Relaxed surfaces of Sr2F2Se (P-3m1)

Miller indices refer to the conventional cell with roughly a = 4.2 Å, c = 7.0 Å. A slab's termination, or an adsorbate's site, needn't be the most stable one. Unless it was free, the lattice is the bulk crystal's, which may come from another functional.

A (01-11) slab (10 F, 5 Se and 10 Sr atoms), relaxed in r2SCAN:
25
Lattice="4.2366 0 0 -2.1183 7.9508 0 0 0 30.2598" pbc="T T F"
F 2.118 4.472 7.961
Se 0 0.014 8.48
Sr 0 5.705 8.462
Sr 2.118 2.221 8.919
F 0 3.51 9.624
F 0 6.114 10.929
Sr 2.118 7.428 11.596
Se 2.118 1.685 11.896
Sr 0 3.922 12.113
F 2.118 5.238 12.776
F 2.118 7.806 14.198
Sr 2.118 1.15 14.916
Se 0 3.386 15.13
Sr 2.118 5.622 15.344
F 0 6.917 16.062
F 2.118 1.534 17.483
Sr 0 2.851 18.147
Se 2.118 5.088 18.364
Sr 0 7.295 18.664
F 0 0.659 19.331
F 0 3.263 20.636
Sr 2.118 4.551 21.341
Sr 0 1.067 21.798
Se 0 6.759 21.78
F 2.118 2.3 22.299

A (0001) slab (4 F, 2 Se and 4 Sr atoms), relaxed in r2SCAN:
10
Lattice="4.2366 0 0 -2.1183 3.669 0 0 0 27.8719" pbc="T T F"
F 0 2.446 7.746
Sr 2.118 1.223 8.538
Se 0 0 10.412
Sr 0 2.446 12.28
F 2.118 1.223 13.118
F 0 2.446 14.754
Sr 2.118 1.223 15.592
Se 0 0 17.46
Sr 0 2.446 19.334
F 2.118 1.223 20.126

A (01-12) slab (12 F, 6 Se and 12 Sr atoms), relaxed in r2SCAN:
30
Lattice="4.2366 0 0 0 10.1785 0 0 0 29.1156" pbc="T T F"
Sr 2.118 2.196 7.901
F 0 3.549 8.009
Se 0 0.006 8.055
F 0 6.795 8.674
Sr 2.118 8.049 8.771
Sr 0 4.878 10.183
F 2.118 6.287 10.514
Se 2.118 2.659 10.798
F 2.118 9.191 10.983
Sr 0 0.468 11.222
Sr 2.118 7.454 12.79
F 0 8.927 13.001
Se 0 5.282 13.284
F 0 1.643 13.532
Sr 2.118 3.12 13.81
Sr 0 10.106 15.305
F 2.118 1.404 15.584
Se 2.118 7.944 15.832
F 2.118 4.298 16.114
Sr 0 5.771 16.326
Sr 2.118 2.58 17.894
F 0 4.035 18.133
Se 0 0.389 18.317
F 0 6.939 18.602
Sr 2.118 8.348 18.933
Sr 0 5.177 20.344
F 2.118 6.431 20.441
Se 2.118 3.041 21.061
F 2.118 9.676 21.106
Sr 0 0.852 21.215

A (01-13) slab (12 F, 6 Se and 12 Sr atoms), relaxed in r2SCAN:
30
Lattice="4.2366 0 0 -2.1183 13.0733 0 0 0 27.2205" pbc="T T F"
F 0 3.572 7.838
Sr 2.118 2.161 7.977
Se 0 0.039 8.509
Sr 0 11.105 9.6
F 2.118 6.492 9.701
F 2.118 9.861 9.748
Sr 0 5.169 9.8
Se 2.118 3.099 10.748
Sr 0 1.037 11.559
Sr 2.118 8.226 11.6
F 0 9.697 11.634
F 0 12.635 11.556
Se 0 6.206 12.659
F 0 2.664 13.61
Sr 2.118 4.194 13.588
Sr 0 11.252 13.633
F 2.118 12.782 13.61
Se 2.118 9.239 14.562
F 2.118 5.749 15.586
Sr 0 7.22 15.62
Sr 0 1.336 15.662
F 2.118 2.811 15.664
Se 0 12.347 16.473
Sr 2.118 10.277 17.421
F 0 5.585 17.473
F 0 8.954 17.519
Sr 2.118 4.341 17.62
Se 0 2.334 18.712
Sr 2.118 0.211 19.243
F 2.118 11.874 19.383
